Relaxed structures from a DFT study of atomic F adsorbed on Ru(0001), with a quarter layer of O in hcp hollows (2×2)

They can include metastable forms and reference structures, such as a clean host or a free molecule. Learned potentials proposed many of the starting structures, and made any amorphous part.

A slab (FO4Ru64), relaxed in r2SCAN+rVV10 with the first 32 atoms held:
69
Lattice="10.788 0 0 -5.394 9.3427 0 0 0 24" pbc="T T F"
Ru 0 1.557 5
Ru 2.697 1.557 5
Ru 5.394 1.557 5
Ru 8.091 1.557 5
Ru -1.349 3.893 5
Ru 1.349 3.893 5
Ru 4.045 3.893 5
Ru 6.743 3.893 5
Ru -2.697 6.229 5
Ru 0 6.229 5
Ru 2.697 6.229 5
Ru 5.394 6.229 5
Ru -4.045 8.564 5
Ru -1.349 8.564 5
Ru 1.349 8.564 5
Ru 4.045 8.564 5
Ru 1.349 0.779 7.126
Ru 4.045 0.779 7.126
Ru 6.743 0.779 7.126
Ru 9.44 0.779 7.126
Ru 0 3.114 7.126
Ru 2.697 3.114 7.126
Ru 5.394 3.114 7.126
Ru 8.091 3.114 7.126
Ru -1.349 5.45 7.126
Ru 1.349 5.45 7.126
Ru 4.045 5.45 7.126
Ru 6.743 5.45 7.126
Ru -2.697 7.786 7.126
Ru 0 7.786 7.126
Ru 2.697 7.786 7.126
Ru 5.394 7.786 7.126
Ru 0.008 1.553 9.244
Ru 5.398 1.555 9.244
Ru -2.693 6.227 9.244
Ru 2.703 6.225 9.21
Ru 2.702 1.536 9.257
Ru 8.096 1.525 9.269
Ru -1.318 3.904 9.268
Ru 1.322 3.909 9.268
Ru 4.075 3.904 9.271
Ru 6.713 3.909 9.267
Ru 0.006 6.198 9.27
Ru 5.398 6.198 9.27
Ru -4.025 8.57 9.257
Ru -1.37 8.576 9.253
Ru 1.378 8.575 9.271
Ru 4.018 8.579 9.268
Ru 1.416 0.741 11.345
Ru 3.983 0.744 11.345
Ru 2.695 3.137 11.262
Ru 8.089 3.116 11.265
Ru 0.016 7.777 11.261
Ru 5.375 7.777 11.263
Ru -2.698 7.857 11.346
Ru 6.832 0.727 11.362
Ru 9.357 0.733 11.36
Ru -0.002 3.209 11.36
Ru 5.394 3.21 11.361
Ru -1.26 5.399 11.361
Ru 1.273 5.407 11.36
Ru 4.128 5.403 11.361
Ru 6.661 5.403 11.36
Ru 2.697 7.872 11.36
O -0.021 1.569 12.482
O 5.423 1.568 12.48
O -2.692 6.197 12.481
O 2.703 6.226 12.499
F -2.69 9.336 13.023

A slab (FO4Ru64), relaxed in rev-vdW-DF2 with the first 32 atoms held:
69
Lattice="10.8452 0 0 -5.4226 9.3922 0 0 0 24.1272" pbc="T T F"
Ru 0 1.565 5.027
Ru 2.711 1.565 5.027
Ru 5.423 1.565 5.027
Ru 8.134 1.565 5.027
Ru -1.356 3.914 5.027
Ru 1.356 3.914 5.027
Ru 4.066 3.914 5.027
Ru 6.779 3.914 5.027
Ru -2.711 6.262 5.027
Ru 0 6.262 5.027
Ru 2.711 6.262 5.027
Ru 5.423 6.262 5.027
Ru -4.066 8.609 5.027
Ru -1.356 8.609 5.027
Ru 1.356 8.609 5.027
Ru 4.066 8.609 5.027
Ru 1.356 0.783 7.164
Ru 4.066 0.783 7.164
Ru 6.779 0.783 7.164
Ru 9.49 0.783 7.164
Ru 0 3.131 7.164
Ru 2.711 3.131 7.164
Ru 5.423 3.131 7.164
Ru 8.134 3.131 7.164
Ru -1.356 5.479 7.164
Ru 1.356 5.479 7.164
Ru 4.066 5.479 7.164
Ru 6.779 5.479 7.164
Ru -2.711 7.827 7.164
Ru 0 7.827 7.164
Ru 2.711 7.827 7.164
Ru 5.423 7.827 7.164
Ru 2.715 1.55 9.321
Ru 8.138 1.539 9.319
Ru 0.003 1.561 9.267
Ru 5.431 1.56 9.266
Ru -1.333 3.924 9.322
Ru 1.342 3.921 9.319
Ru 4.082 3.919 9.32
Ru 6.757 3.927 9.319
Ru 0.002 6.236 9.322
Ru 5.427 6.236 9.322
Ru -2.706 6.259 9.259
Ru 2.717 6.262 9.267
Ru -4.043 8.619 9.322
Ru -1.378 8.622 9.319
Ru 1.38 8.62 9.319
Ru 4.044 8.623 9.316
Ru 8.133 3.129 11.333
Ru 0.001 7.829 11.333
Ru 5.42 7.829 11.334
Ru 1.434 0.719 11.416
Ru 3.997 0.725 11.414
Ru 6.863 0.734 11.42
Ru 9.412 0.74 11.419
Ru 2.711 3.131 11.37
Ru -0.017 3.22 11.414
Ru 5.438 3.221 11.413
Ru -1.276 5.433 11.419
Ru 1.27 5.449 11.414
Ru 4.161 5.443 11.416
Ru 6.706 5.439 11.418
Ru -2.713 7.91 11.418
Ru 2.71 7.916 11.419
O 0.008 1.563 12.539
O 5.426 1.564 12.539
O 2.718 6.256 12.539
O -2.706 6.258 12.556
F 2.706 3.132 13.302

A slab (FO4Ru64), relaxed in vdW-DF2 with the first 32 atoms held:
69
Lattice="11.1785 0 0 -5.5893 9.6809 0 0 0 24.8688" pbc="T T F"
Ru 0 1.613 5.181
Ru 2.795 1.613 5.181
Ru 5.589 1.613 5.181
Ru 8.384 1.613 5.181
Ru -1.398 4.034 5.181
Ru 1.398 4.034 5.181
Ru 4.191 4.034 5.181
Ru 6.987 4.034 5.181
Ru -2.795 6.455 5.181
Ru 0 6.455 5.181
Ru 2.795 6.455 5.181
Ru 5.589 6.455 5.181
Ru -4.191 8.874 5.181
Ru -1.398 8.874 5.181
Ru 1.398 8.874 5.181
Ru 4.191 8.874 5.181
Ru 1.398 0.807 7.384
Ru 4.191 0.807 7.384
Ru 6.987 0.807 7.384
Ru 9.782 0.807 7.384
Ru 0 3.227 7.384
Ru 2.795 3.227 7.384
Ru 5.589 3.227 7.384
Ru 8.384 3.227 7.384
Ru -1.398 5.647 7.384
Ru 1.398 5.647 7.384
Ru 4.191 5.647 7.384
Ru 6.987 5.647 7.384
Ru -2.795 8.068 7.384
Ru 0 8.068 7.384
Ru 2.795 8.068 7.384
Ru 5.589 8.068 7.384
Ru 0.002 1.609 9.543
Ru 5.597 1.609 9.543
Ru -2.79 6.452 9.535
Ru 2.8 6.455 9.543
Ru 2.797 1.596 9.612
Ru 8.388 1.582 9.607
Ru -1.37 4.047 9.611
Ru 1.381 4.043 9.608
Ru 4.208 4.041 9.612
Ru 6.96 4.05 9.608
Ru 0.002 6.423 9.611
Ru 5.593 6.423 9.611
Ru -4.163 8.886 9.612
Ru -1.424 8.889 9.608
Ru 1.426 8.887 9.607
Ru 4.164 8.89 9.603
Ru 2.794 3.228 11.712
Ru 8.383 3.225 11.673
Ru 0.002 8.069 11.673
Ru 5.586 8.069 11.672
Ru 1.489 0.732 11.771
Ru 4.109 0.738 11.768
Ru 7.086 0.749 11.774
Ru 9.69 0.755 11.772
Ru -0.02 3.333 11.768
Ru 5.608 3.334 11.768
Ru -1.305 5.594 11.773
Ru 1.296 5.612 11.768
Ru 4.303 5.606 11.771
Ru 6.902 5.6 11.771
Ru -2.796 8.164 11.771
Ru 2.794 8.173 11.772
O 0.006 1.609 12.876
O 5.596 1.61 12.875
O -2.789 6.451 12.9
O 2.801 6.452 12.876
F 2.797 3.227 13.688

A slab (FO4Ru64), relaxed in RPBE with the first 32 atoms held:
69
Lattice="10.939 0 0 -5.4695 9.4735 0 0 0 24.336" pbc="T T F"
Ru 0 1.579 5.07
Ru 2.735 1.579 5.07
Ru 5.47 1.579 5.07
Ru 8.204 1.579 5.07
Ru -1.368 3.947 5.07
Ru 1.368 3.947 5.07
Ru 4.102 3.947 5.07
Ru 6.837 3.947 5.07
Ru -2.735 6.316 5.07
Ru 0 6.316 5.07
Ru 2.735 6.316 5.07
Ru 5.469 6.316 5.07
Ru -4.102 8.684 5.07
Ru -1.368 8.684 5.07
Ru 1.368 8.684 5.07
Ru 4.102 8.684 5.07
Ru 1.368 0.79 7.226
Ru 4.102 0.79 7.226
Ru 6.837 0.79 7.226
Ru 9.572 0.79 7.226
Ru 0 3.158 7.226
Ru 2.735 3.158 7.226
Ru 5.469 3.158 7.226
Ru 8.204 3.158 7.226
Ru -1.368 5.526 7.226
Ru 1.368 5.526 7.226
Ru 4.102 5.526 7.226
Ru 6.837 5.526 7.226
Ru -2.735 7.895 7.226
Ru 0 7.895 7.226
Ru 2.735 7.895 7.226
Ru 5.47 7.895 7.226
Ru 0.003 1.574 9.342
Ru 5.478 1.574 9.341
Ru -2.729 6.313 9.334
Ru 2.741 6.316 9.342
Ru 2.738 1.563 9.407
Ru 8.209 1.55 9.401
Ru -1.342 3.959 9.405
Ru 1.354 3.955 9.405
Ru 4.118 3.953 9.407
Ru 6.813 3.962 9.402
Ru 0.002 6.288 9.405
Ru 5.474 6.288 9.405
Ru -4.076 8.694 9.405
Ru -1.392 8.698 9.402
Ru 1.395 8.695 9.401
Ru 4.077 8.699 9.398
Ru 8.203 3.156 11.425
Ru 0.001 7.897 11.425
Ru 5.467 7.896 11.425
Ru 1.445 0.724 11.514
Ru 4.031 0.729 11.512
Ru 6.923 0.74 11.515
Ru 9.491 0.744 11.514
Ru -0.018 3.249 11.512
Ru 2.734 3.158 11.473
Ru 5.486 3.25 11.511
Ru -1.286 5.479 11.516
Ru 1.279 5.497 11.512
Ru 4.198 5.491 11.514
Ru 6.763 5.485 11.515
Ru -2.736 7.979 11.515
Ru 2.734 7.987 11.514
O 0.002 1.573 12.644
O 5.478 1.575 12.645
O 2.741 6.318 12.644
O -2.729 6.313 12.665
F 2.738 3.154 13.426
